Relaxed surfaces of FeCoB8 (P2/m)

Miller indices refer to the conventional cell with roughly a = 4.6 Å, b = 3.0 Å, c = 5.3 Å, beta = 90.3°. A slab's termination, or an adsorbate's site, needn't be the most stable one. Unless it was free, the lattice is the bulk crystal's, which may come from another functional.

A (110) slab (40 B, 5 Co and 5 Fe atoms, net moment 7.9 μB), relaxed in r2SCAN:
50
Lattice="5.2615 0 0 0.024 5.4617 0 0 0 25.3677" pbc="T T F"
B 4.324 2.219 7.145
B 3.614 4.951 7.129
B 0.626 1.864 7.449
B 2.043 4.573 7.437
Co 2.678 1.207 7.774
Fe 5.267 3.938 7.842
B 4.625 0.627 7.935
B 3.286 3.376 7.856
B 0.997 0.284 8.244
B 1.693 3.006 8.274
B 3.632 0.999 9.559
B 4.256 3.71 9.585
B 1.988 0.591 9.83
B 0.663 3.333 9.821
Fe 0.026 5.44 10.157
Co 2.644 2.725 10.266
B 3.3 4.907 10.54
B 4.624 2.147 10.557
B 0.992 1.772 10.804
B 1.661 4.517 10.808
B 4.276 5.31 12.039
B 3.632 2.58 12.079
B 1.973 2.191 12.313
B 0.649 4.942 12.3
Fe 5.261 1.617 12.684
Co 2.643 4.348 12.684
B 3.288 1.043 13.055
B 4.636 3.754 13.068
B 1.63 0.654 13.289
B 1.01 3.386 13.329
B 4.269 1.462 14.564
B 3.624 4.179 14.559
B 0.638 1.087 14.811
B 1.985 3.789 14.828
Co 2.617 0.509 15.101
Fe 5.259 3.256 15.211
B 3.273 2.644 15.538
B 4.622 5.363 15.546
B 1.63 2.235 15.808
B 1.03 4.985 15.783
B 3.568 0.228 17.093
B 4.265 2.95 17.124
B 0.636 2.607 17.433
Fe 5.28 4.758 17.525
B 1.999 5.32 17.511
Co 2.583 2.027 17.594
B 4.635 1.37 17.919
B 3.243 4.122 17.931
B 0.937 1.015 18.223
B 1.672 3.745 18.239
